Ca6Cu2N4SO (I4/mmm)

This crystal was modelled from Ca3CuN2O (P4/mmm; itself a constructed crystal) by replacing 50% of the O by S in an ordered pattern.

We optimised the atoms and lattice with plane-wave r2SCAN in our DFT code, keeping the symmetry. We then ran the hybrid HSE06 (our DFT code) on the result. For comparison we relaxed it with PBEsol (our DFT code).

Computing times, on virtual CPUs of a shared AMD EPYC server
Method | k-points | One run
r2SCAN (our DFT code) | 7×7×7 | 2.1 min on 1 CPU
r2SCAN (VASP) | 7×7×7 | not given
PBEsol (our DFT code) | 7×7×7 | 89 s on 1 CPU
r2SCAN+rVV10 (our DFT code) | 7×7×7 | 72 s on 1 CPU
HSE06 (our DFT code) | 7×7×7 | 58 s on 12 CPUs
HISS (our DFT code) | 7×7×7 | 57 s on 12 CPUs
One run is the wall time to compute the 14-atom cell from scratch, at fixed geometry with those k-points, plus any analysis of its bands, orbitals and charges, which differs between methods.

The formation energy's elemental references include the S8 molecule. HSE06 tends to make a metal's bands too wide and its moments too large, so a GGA is often nearer to measurement. The density of states is a broadened average over interpolated bands, and can be 20% or more from the value at the Fermi level itself.

The crystal is tetragonal (I4/mmm). Its primitive cell in POSCAR format:
Ca6Cu2N4SO
1.0
0 0 5.1284
0 -5.1284 0
8.6924 2.5642 -2.5642
N S O Ca Cu
4 1 1 6 2
Direct
0.1469 0.1469 0.2938
0.6469 0.6469 0.2938
0.3531 0.3531 0.7062
0.8531 0.8531 0.7062
0 0.5 0
0.5 0 0
0 0 0
0.5 0.5 0
0.1532 0.6532 0.3063
0.6326 0.1326 0.2651
0.3674 0.8674 0.7349
0.8468 0.3468 0.6937
0.25 0.25 0.5
0.75 0.75 0.5

At 0 K, PBEsol finds no imaginary vibration at the zone centre. Its r2SCAN energy of mixing from Ca3CuN2O and Ca3CuN2S in the P4/mmm structure is +29 meV/atom.

Property | Method and value
Formation energy (eV/atom) | r2SCAN gives −1.210, PBEsol gives −1.119
Volume per atom (Å³) | r2SCAN gives 16.33, PBEsol gives 15.93
Bulk modulus (GPa) | PBEsol gives 85
Density of states within 0.4 eV of E_F (states/eV per atom) | r2SCAN gives 0.47, HSE06 gives 0.37, PBEsol gives 0.46
Shear modulus (GPa) | PBEsol gives 47
Debye temperature from elasticity (K) | PBEsol gives 480

It has no band gap in r2SCAN, and the states at the Fermi level are mainly N p and Cu d. It has none in HSE06 or HISS either.